Relaxed structures: monolayer Bi2Se3 on V(110)

The learned potential PET-MAD placed the sheet on the contact. DFT then relaxed the sheet and the contact's outer planes.

The sheet on a slab of the contact (Bi6Se9V35), relaxed in r2SCAN+rVV10:
50
Lattice="4.1295 0 0 -2.0647 10.7287 0 0 0 32.4674" pbc="T T F"
V 0 0 7.145
V 2.065 1.533 7.145
V 0 3.065 7.145
V 2.065 4.598 7.145
V 0 6.131 7.145
V 2.065 7.663 7.145
V 0 9.196 7.145
V 2.065 0 9.116
V 0 1.533 9.116
V 2.065 3.065 9.116
V 0 4.598 9.116
V 2.065 6.131 9.116
V 0 7.663 9.116
V 2.065 9.196 9.116
V 0 0 11.216
V 2.065 1.533 11.216
V 0 3.065 11.216
V 2.065 4.598 11.216
V 0 6.131 11.216
V 2.065 7.663 11.216
V 0 9.196 11.216
V 2.065 0 13.273
V 0 1.533 13.273
V 2.065 3.065 13.273
V 0 4.598 13.273
V 2.065 6.131 13.273
V 0 7.663 13.273
V 2.065 9.196 13.273
V 2.142 4.664 15.302
V 0.155 6.166 15.313
V 2.002 1.457 15.387
V 2.094 7.681 15.363
V -0.097 9.257 15.36
V 1.964 10.724 15.418
V 0.002 2.993 15.459
Se 2.052 3.163 17.141
Se 2.752 6.172 17.205
Se 1.347 8.988 17.284
Bi 1.126 0.388 18.106
Bi 3.23 2.121 19.658
Bi 0.937 6.062 19.904
Se -1.118 7.434 21.156
Se 3.215 0.227 21.676
Se 1.083 3.934 21.674
Bi 1.103 1.42 23.417
Bi 1.05 8.514 23.542
Bi 3.15 4.991 23.598
Se -1.023 9.74 24.978
Se 3.188 2.693 25.075
Se 1.094 6.296 25.165

The sheet on a slab of the contact (Bi6Se9V42), relaxed in r2SCAN+rVV10:
57
Lattice="4.1295 0 0 -2.0647 10.7287 0 0 0 34.1708" pbc="T T F"
V 2.065 0 7.116
V 0 1.533 7.116
V 2.065 3.065 7.116
V 0 4.598 7.116
V 2.065 6.131 7.116
V 0 7.663 7.116
V 2.065 9.196 7.116
V 0 0 9.091
V 2.065 1.533 9.091
V 0 3.065 9.091
V 2.065 4.598 9.091
V 0 6.131 9.091
V 2.065 7.663 9.091
V 0 9.196 9.091
V 2.065 0 11.195
V 0 1.533 11.195
V 2.065 3.065 11.195
V 0 4.598 11.195
V 2.065 6.131 11.195
V 0 7.663 11.195
V 2.065 9.196 11.195
V 0 0 13.277
V 2.065 1.533 13.277
V 0 3.065 13.277
V 2.065 4.598 13.277
V 0 6.131 13.277
V 2.065 7.663 13.277
V 0 9.196 13.277
V 2.065 0 15.36
V 0 1.533 15.36
V 2.065 3.065 15.36
V 0 4.598 15.36
V 2.065 6.131 15.36
V 0 7.663 15.36
V 2.065 9.196 15.36
V -0.026 3.063 17.409
V 0.024 6.137 17.391
V 0.025 9.243 17.432
V 2.054 10.682 17.447
V 1.946 1.487 17.481
V 2.041 4.598 17.537
V 2.193 7.715 17.464
Se 3.735 1.554 19.279
Se -0.084 4.62 19.262
Se 0.468 7.638 19.265
Bi -0.752 10.129 20.092
Bi 2.435 7.481 21.641
Bi 1.072 2.855 21.745
Se 0.421 8.195 23.378
Se 0.43 0.958 23.537
Se 2.427 4.551 23.548
Bi 2.51 2.216 25.347
Bi 0.469 5.692 25.431
Bi -1.661 9.301 25.606
Se 0.429 3.398 26.993
Se 2.415 6.947 27.037
Se 0.408 10.471 27.041
